Relaxed surfaces of ZnRuO4 (P21/c)

Miller indices refer to the conventional cell with roughly a = 5.6 Å, b = 4.6 Å, c = 5.4 Å, beta = 112.7°. A slab's termination, or an adsorbate's site, needn't be the most stable one. Unless it was free, the lattice is the bulk crystal's, which may come from another functional.

A (11-1) slab (32 O, 8 Ru and 8 Zn atoms), relaxed in r2SCAN:
48
Lattice="6.1559 0 0 -3.0905 6.4295 0 0 0 26.6765" pbc="T T F"
O 1.5 2.838 7.107
O 4.223 3.195 7.206
O -0.435 1.024 7.969
Zn -0.188 3.061 8.148
O 0.163 5.058 8.136
Ru 2.836 2.946 8.258
O 2.923 5.019 8.275
O 2.986 1.047 8.373
Zn -1.574 6.054 8.618
Ru 1.491 6.243 8.604
O 1.844 3.136 9.723
O 4.576 3.13 9.655
O 1.596 6.291 10.367
O -1.606 6.394 10.509
O -0.033 1.836 11.546
Ru -1.485 3.132 11.494
O -0.137 4.357 11.659
O 3.219 4.44 11.744
O 3.301 1.942 11.773
Zn 1.584 3.13 11.764
Ru -2.986 6.347 11.807
Zn -0.016 6.371 11.859
O 1.69 6.297 12.935
O 1.433 0.049 13.086
O -1.408 3.043 13.591
O 1.401 3.224 13.742
Zn 3.106 3.15 14.818
O 2.88 1.15 14.903
Ru -0.08 3.175 14.869
O -0.128 5.082 14.933
Zn 1.507 6.391 14.912
O 3.228 5.164 15.018
O 0.058 1.256 15.131
Ru -1.581 6.389 15.183
O -1.46 3.128 16.167
O 1.494 3.231 16.31
O -1.485 6.391 17.021
O 1.246 6.386 16.953
Ru 1.6 3.278 18.072
Zn -1.492 3.467 18.059
O 3.196 2.045 18.303
Ru 3.345 0.145 18.418
O 0.167 4.502 18.401
Zn 0.213 0.031 18.528
O 2.927 4.463 18.541
O 0.46 2.068 18.708
O -1.132 6.326 19.471
O 4.681 0.254 19.57

A (001) slab (48 O, 12 Ru and 12 Zn atoms, net moment 0.2 μB), relaxed in r2SCAN with the first 30 atoms held:
72
Lattice="5.4977 0 0 0 9.0579 0 0 0 29.7505" pbc="T T F"
O 1.516 1.225 11.582
O 1.516 5.754 11.582
O 0.215 3.489 12.32
O 0.215 8.018 12.32
O 2.861 3.146 12.564
O 2.861 7.675 12.564
Zn 4.13 0 13.229
Ru 1.382 2.264 13.229
Zn 4.13 4.529 13.229
Ru 1.382 6.793 13.229
O 5.4 1.383 13.894
O 5.4 5.912 13.894
O 2.548 1.04 14.137
O 2.548 5.569 14.137
O 1.248 3.304 14.875
O 1.248 7.833 14.875
O 3.894 3.647 15.119
O 3.894 8.176 15.119
Ru 2.414 0 15.784
Zn 5.163 2.264 15.784
Ru 2.414 4.529 15.784
Zn 5.163 6.793 15.784
O 0.935 0.882 16.449
O 0.935 5.411 16.449
O 3.581 1.225 16.692
O 3.581 5.754 16.692
O 2.28 3.489 17.43
O 2.28 8.018 17.43
O 4.926 3.146 17.674
O 4.926 7.675 17.674
O 0.48 6.83 6.817
O 0.737 3.294 7.208
O 3.466 7.739 7.341
O 3.737 5.196 7.853
O 3.988 1.576 7.97
Ru 4.76 6.67 7.955
Zn 2.002 4.598 8.177
Ru 0.029 2.37 8.504
Zn 3.058 0.044 8.726
O 0.923 0.863 8.928
O 0.526 5.554 9.066
O 4.678 7.745 9.526
O 1.674 3.355 9.728
O 4.608 3.27 9.8
O 1.998 8.054 9.965
Ru 0.35 4.581 10.73
Ru 0.471 8.982 10.694
Zn 3.086 2.356 10.762
Zn 3.239 6.889 10.828
O 4.313 0.78 11.038
O 4.287 5.387 11.308
Zn 0.718 9.024 18.245
Ru 3.418 2.281 18.298
Zn 0.56 4.597 18.313
Ru 3.462 6.802 18.431
O 1.983 1.241 19.018
O 1.826 5.988 18.957
O 4.422 5.518 19.211
O 4.714 1.023 19.291
O 3.419 7.856 19.912
O 3.236 3.188 20.065
O 0.379 3.896 20.317
Zn 1.464 2.355 20.531
O 0.47 7.908 20.534
Zn 1.268 6.061 20.803
Ru 4.732 0.063 20.869
Ru 4.284 4.31 21.331
O 0.431 1.183 21.617
O 2.777 5.224 21.621
O 5.214 5.724 21.903
O 3.555 0.153 22.049
O 4.375 3.197 22.564

A (11-1) slab (32 O, 8 Ru and 8 Zn atoms, net moment 0.2 μB), relaxed in r2SCAN:
48
Lattice="6.1559 0 0 -3.0905 6.4295 0 0 0 27.8809" pbc="T T F"
O 1.504 6.4 6.838
O 3.183 3.05 7.338
Ru 1.569 6.35 8.481
O -0.071 1.191 8.809
O 0.151 5.084 8.845
O 3.013 5.125 8.857
O 3.241 1.113 9.03
Ru 3.125 3.117 8.998
Zn -1.518 6.333 9.199
Zn 0.034 3.131 9.269
O 1.746 2.99 10.149
O 4.497 3.349 10.179
O 1.691 6.227 10.933
O -1.693 6.421 11.136
O -0.166 4.323 12.122
O -0.08 1.855 12.197
O 3.286 1.923 12.203
Zn 0.015 6.335 12.186
Ru 2.965 6.316 12.216
Zn 1.548 3.102 12.359
O 3.129 4.417 12.387
Ru 4.633 3.126 12.457
O 1.62 6.358 13.517
O -1.622 6.413 13.637
O -1.444 3.108 14.244
O 1.471 3.164 14.364
Ru -1.543 6.395 15.424
O -0.038 5.104 15.494
Zn 1.543 6.419 15.522
O 0.105 1.237 15.684
O 2.895 1.169 15.678
Ru 0.125 3.205 15.665
Zn 3.076 3.186 15.695
O 3.257 5.198 15.759
O -1.372 3.1 16.745
O 1.399 3.294 16.948
O 4.435 0.102 17.732
O -1.406 6.173 17.702
Zn 3.056 6.39 18.612
Zn 4.609 3.188 18.682
O 2.94 1.978 18.851
Ru -0.035 6.404 18.883
O 0.077 4.396 19.024
O 2.939 4.438 19.036
O 0.096 1.901 19.072
Ru 1.521 3.171 19.4
O 2.998 0.042 20.543
O 1.586 3.122 21.043

A (110) slab (32 O, 8 Ru and 8 Zn atoms, net moment 1 μB), relaxed in r2SCAN with the first 24 atoms held:
48
Lattice="5.5117 0 0 -2.06 6.8185 0 0 0 29.413" pbc="T T F"
O 1.142 5.579 11.908
O -1.614 5.456 12.046
Zn 3.452 0.802 12.331
Ru 2.422 4.211 12.331
O 0.945 2.967 12.616
O 3.701 2.844 12.754
O 5.115 0.91 13.606
O 2.359 0.577 13.981
Ru -0.334 2.707 14.024
Zn -1.364 6.117 14.024
O 2.484 4.838 14.067
O -0.272 4.505 14.441
O 1.142 2.571 15.293
O 3.898 2.448 15.432
Ru 2.422 1.203 15.717
Zn 1.392 4.613 15.717
O -1.114 6.777 16.002
O 1.641 6.654 16.14
O 3.055 4.72 16.992
Zn 4.148 3.108 17.41
O 0.299 4.388 17.367
Ru 3.118 6.518 17.41
O 2.484 1.829 17.452
O -0.272 1.496 17.827
O -0.173 0.593 7.569
O 3.252 1.928 8.428
Ru 4.263 0.501 8.85
O 1.05 6.009 9.026
Zn 3.584 3.687 9.179
O 3.725 5.687 9.328
O -0.215 3.83 10.093
O 4.689 1.071 10.491
O 2.356 3.534 10.62
Ru -0.391 5.682 10.612
Zn 0.76 2.276 10.759
O 1.883 0.702 10.962
O -0.985 6.439 18.749
O 1.758 6.233 18.772
Zn 1.435 1.629 19.035
Ru 0.284 5.092 19.123
O 4.375 3.72 19.531
O 1.483 3.555 19.782
O 2.921 1.687 20.387
Zn 3.854 0.112 20.691
Ru 3.037 3.659 20.785
O 0.31 5.591 20.854
O 3.014 5.481 20.974
O 3.221 3.27 22.393

A (012) slab (40 O, 10 Ru and 10 Zn atoms, net moment 0.7 μB), relaxed in r2SCAN with the first 24 atoms held:
60
Lattice="5.4977 0 0 2.0652 10.3999 0 0 0 25.727" pbc="T T F"
Ru 0.684 3.406 10.829
Zn 4.465 8.606 10.829
O 1.85 6.73 11.661
O 3.669 1.273 11.795
O 0.818 1.691 11.752
O 2.163 3.847 11.841
Ru 5.149 0.178 11.941
Zn 3.432 5.378 11.941
O 4.702 6.909 12.041
O 6.047 9.065 12.131
O 3.196 9.483 12.087
O 5.015 4.026 12.222
Zn 2.4 2.15 13.054
Ru 6.181 7.35 13.054
O 5.283 0.275 13.886
O 3.669 5.217 14.02
O 6.315 5.636 13.977
O 2.163 7.791 14.066
Ru 5.149 4.123 14.167
Zn 3.432 9.323 14.167
O 2.637 0.454 14.267
O 1.13 3.028 14.313
O 3.982 2.609 14.356
O 5.015 7.971 14.447
O 2.627 1.876 6.576
O 5.976 3.938 7.135
O 3.78 9.314 7.19
O 3.173 4.351 7.365
O 6.898 9.322 7.447
Ru 1.928 3.104 7.494
O 0.471 1.359 7.801
O 1.655 6.363 7.932
Zn 5.278 8.919 8.216
Ru 2.679 10.158 8.362
Zn 4.506 4.599 8.755
O 2.039 2.813 9.3
O 2.92 8.18 9.481
O 4.335 10.301 9.454
Ru 1.837 6.704 9.571
O 5.779 7.77 9.639
O 4.738 2.86 9.68
O 5.043 0.053 9.941
Zn 3.422 1.432 9.86
O 6.086 5.063 9.861
O 3.31 5.638 9.915
Zn 2.368 6.114 15.206
Ru 4.158 0.934 15.315
O 6.419 9.597 16.144
Zn 1.668 2.878 16.169
O 5.305 4.195 16.206
Ru 5.322 8.097 16.273
O 5.698 1.466 16.405
O 3.902 6.596 16.489
O 2.48 4.598 16.636
O 2.99 1.563 16.744
Zn 1.536 0.285 16.89
O 6.463 7.015 16.957
O 4.058 8.941 17.244
Ru 4.153 4.98 17.304
O 4.19 5.089 18.959

A (211) slab (48 O, 12 Ru and 12 Zn atoms, net moment 2.2 μB), relaxed in r2SCAN with the first 30 atoms held:
72
Lattice="7.1337 0 0 -2.9748 9.7454 0 0 0 27.0876" pbc="T T F"
O 5.109 4.453 11.5
O 0.418 9.548 11.583
Zn 0.384 7.561 11.714
Zn 3.951 7.561 11.714
O 0.35 5.574 11.844
O 5.767 0.924 11.927
O 0.222 3.084 12.341
Ru 0.433 1.197 12.629
Ru 4 1.197 12.629
O 2.797 4.413 12.557
O 2.229 7.727 12.701
O -2.33 9.056 12.917
O 2.234 1.471 13.331
O 4.676 6.566 13.413
Zn 1.075 4.579 13.544
Zn 4.642 4.579 13.544
O 4.608 2.592 13.675
O -0.084 7.687 13.757
O 4.481 0.102 14.171
O -0.078 1.431 14.387
O -0.647 4.744 14.531
Ru -1.85 7.96 14.459
Ru 1.717 7.96 14.459
O 1.928 6.074 14.747
O 1.801 3.583 15.243
O 3.518 8.234 15.161
Zn 1.767 1.596 15.374
Zn 5.334 1.596 15.374
O -1.242 9.355 15.505
O 4.175 4.704 15.587
O -0.222 7.051 7.305
O 2.168 6.508 7.564
O 4.616 7.076 8.196
Zn 1.563 4.888 8.501
Zn 5.246 4.389 8.557
O -0.771 9.366 8.579
O 3.465 4.125 8.774
Ru -0.67 7.594 8.845
Ru 2.949 7.373 8.896
O 3.062 9.135 9.011
O -0.35 5.328 9.097
O 6.16 2.874 9.519
O 1 7.633 9.66
Zn 6.213 1.057 9.954
Zn 2.558 0.754 10.061
O 1.514 3.825 10.127
O 3.135 6.324 10.402
O -1.447 7.521 10.524
O 0.845 0.935 10.785
Ru 3.297 4.117 10.81
Ru -0.247 4.154 10.842
O 3.555 2.238 10.942
O -1.335 6.917 16.157
Ru -1.085 5.057 16.334
O 1.275 8.273 16.261
O 3.644 1.537 16.44
Ru 2.488 4.85 16.422
O -0.828 2.712 16.697
O 0.649 5.233 16.912
Zn 3.03 8.205 17.119
Zn -0.443 8.466 17.052
O 3.021 6.341 17.275
O 1.358 1.588 17.378
O 2.859 3.724 17.68
O 5.3 4.837 17.823
O 3.753 9.615 18.083
Ru 3.132 1.523 18.244
Ru -0.419 1.675 18.155
O 0.02 9.507 18.556
O 4.913 1.653 18.717
O 2.506 2.249 19.628
O 0.134 2.396 19.564

A (10-2) slab (32 O, 8 Ru and 8 Zn atoms), relaxed in r2SCAN:
48
Lattice="4.5289 0 0 0 10.2888 0 0 0 25.6571" pbc="T T F"
O 4.061 7.155 6.088
O 1.057 9.26 7.304
Ru 0.075 7.819 7.53
O 1.019 6.603 8.535
O 1.153 1.419 8.692
O 3.27 8.209 8.702
O 3.411 2.866 8.83
Zn 2.095 10.013 8.88
Zn 0.245 5.188 9.628
Ru 4.507 2.007 9.833
O 3.569 0.384 9.905
O 2.967 5.504 9.851
Ru 2.232 7.225 10.185
O 1.232 8.817 10.171
O 0.922 3.587 10.272
O 1.112 6.219 11.343
O 1.04 1.061 11.393
O 3.351 2.497 11.482
Zn 2.34 4.344 11.495
O 3.387 7.763 11.527
Zn 4.463 9.583 11.45
O 3.714 5.17 12.634
Ru 2.205 1.587 12.704
O 3.159 0.026 12.752
O 0.895 8.393 12.903
O 1.45 3.249 13.022
Ru 4.47 6.832 12.952
O 1.122 0.656 14.129
Zn 0.076 4.075 14.16
O 1.086 5.922 14.174
Zn 2.197 9.125 14.206
O 3.377 2.2 14.313
O 3.304 7.358 14.262
O 3.187 4.832 15.384
Ru 4.497 1.194 15.471
O 3.497 9.89 15.484
O 0.703 2.915 15.805
Ru 2.242 6.411 15.823
O 1.305 8.035 15.751
Zn 2.51 3.231 16.028
O 1.146 5.552 16.825
Zn 4.359 8.695 16.775
O 1.005 0.21 16.955
O 3.417 6.999 16.964
O 3.283 1.816 17.121
Ru 2.34 0.599 18.126
O 3.322 9.447 18.351
O 1.797 1.263 19.568

A (10-1) slab (24 O, 6 Ru and 6 Zn atoms), relaxed in r2SCAN:
36
Lattice="4.5289 0 0 0 6.1559 0 0 0 27.5438" pbc="T T F"
O 4.509 2.28 6.629
O 3.582 4.639 7.356
Ru 4.377 3.205 8.024
Zn 0.11 6.103 8.479
O 1.127 4.379 8.621
O 0.96 1.624 8.808
O 3.273 2.94 9.414
O 3.016 0.073 9.466
Ru 2.127 1.485 10.357
Zn 2.182 4.595 10.39
O 1.094 0.082 11.086
O 1.302 2.978 11.147
O 3.376 1.44 11.839
O 3.609 4.759 11.751
Zn 4.458 3.069 12.604
Ru 4.386 0.014 12.662
O 0.834 1.367 13.442
O 0.941 4.706 13.443
O 3.098 3.218 14.103
O 3.206 6.035 14.102
Zn 2.193 1.515 14.942
Ru 2.121 4.571 14.884
O 1.111 3.144 15.707
O 1.344 5.981 15.795
O 3.566 1.607 16.399
O 3.359 4.503 16.459
Ru 4.391 3.1 17.188
Zn 4.447 6.146 17.156
O 1.009 1.645 18.131
O 0.752 4.512 18.079
O 3.225 2.961 18.738
O 3.391 0.206 18.925
Zn 2.375 4.637 19.067
Ru 2.113 1.38 19.522
O 1.318 6.102 20.189
O 2.245 2.304 20.917

A (010) slab (24 O, 6 Ru and 6 Zn atoms), relaxed in r2SCAN:
36
Lattice="5.5117 0 0 -2.06 5.0971 0 0 0 27.8217" pbc="T T F"
O 2.091 3.234 6.762
O 0.076 1.582 7.378
Ru 1.473 2.419 8.09
Zn -1.948 5.045 8.644
O 1.981 0.795 8.736
O 3.252 3.22 8.991
O 0.544 3.276 9.385
O 4.444 0.912 9.775
Zn 2.761 0.104 10.535
Ru 4.358 2.644 10.475
O -1.046 4.433 11.102
O 2.857 2.001 11.395
O 0.111 2.059 11.839
O 1.75 4.34 11.951
Zn 0.015 0.149 12.695
Ru 1.63 2.713 12.81
O 1.733 1.025 13.555
O 3.283 3.408 13.676
O 0.527 3.408 14.148
O 4.489 1.026 14.269
Ru 4.386 2.713 15.014
Zn 2.77 0.149 15.129
O -1.006 4.339 15.873
O 2.867 2.059 15.985
O 0.101 2.001 16.429
O 1.711 4.433 16.722
Zn 0.005 0.104 17.29
Ru 1.602 2.645 17.349
O 1.689 0.913 18.05
O 3.3 3.277 18.438
O 0.497 3.22 18.833
O 4.737 0.796 19.089
Zn 0.808 5.045 19.181
Ru 4.229 2.42 19.734
O 2.833 1.583 20.446
O -0.664 3.237 21.06

A (100) slab (48 O, 12 Ru and 12 Zn atoms), relaxed in r2SCAN with the first 28 atoms held:
72
Lattice="5.5117 0 0 0 9.0579 0 0 0 29.7114" pbc="T T F"
O 5.24 0.882 12.307
O 2.484 1.383 12.307
O 5.24 5.411 12.307
O 2.484 5.912 12.307
Zn 1.392 0 13.235
Zn 4.148 2.264 13.235
Zn 1.392 4.529 13.235
Zn 4.148 6.793 13.235
O 0.299 3.146 14.163
O 3.055 3.647 14.163
O 0.299 7.675 14.163
O 3.055 8.176 14.163
O 1.641 1.04 15.042
O 4.397 1.225 15.042
O 1.641 5.569 15.042
O 4.397 5.754 15.042
Ru 3.118 0 15.783
Ru 0.362 2.264 15.783
Ru 3.118 4.529 15.783
Ru 0.362 6.793 15.783
O 1.838 3.304 16.525
O 4.594 3.489 16.525
O 1.838 7.833 16.525
O 4.594 8.018 16.525
O 3.18 0.882 17.404
O 0.424 1.383 17.404
O 3.18 5.411 17.404
O 0.424 5.912 17.404
O 2.259 5.032 7.112
O 5.015 6.293 7.112
Zn 3.967 4.757 7.836
Zn 1.21 6.567 7.836
Zn 1.218 3.919 8.106
Zn 3.973 7.405 8.106
O 5.119 3.626 8.891
O 2.363 7.697 8.892
O 2.601 3.127 9.186
O 5.356 8.195 9.186
O 3.739 5.633 9.906
O 0.983 5.69 9.906
O 3.7 1.021 10.05
O 0.945 1.242 10.05
Ru 5.043 0.022 10.691
Ru 2.287 2.242 10.691
Ru 5.065 4.539 10.705
Ru 2.31 6.784 10.705
O 3.858 3.301 11.444
O 1.097 3.48 11.419
O 3.853 7.842 11.419
O 1.102 8.021 11.445
Zn 4.866 0.046 18.33
Zn 2.11 2.219 18.33
Zn 4.788 4.533 18.31
Zn 2.032 6.79 18.31
O 1.029 3.703 19.096
O 3.785 7.62 19.096
O 3.751 3.09 19.332
O 0.996 8.233 19.332
O 5.051 0.936 20.193
O 2.295 1.328 20.193
O 4.954 5.42 20.17
O 2.198 5.902 20.17
Ru 1.178 4.439 20.73
Ru 3.934 6.884 20.73
Ru 3.983 2.271 20.955
Ru 1.227 9.052 20.954
O 5.469 3.224 21.5
O 2.713 8.098 21.499
O 2.596 3.788 21.576
O 5.352 7.534 21.576
O 0.746 0.681 22.403
O 3.5 1.584 22.403
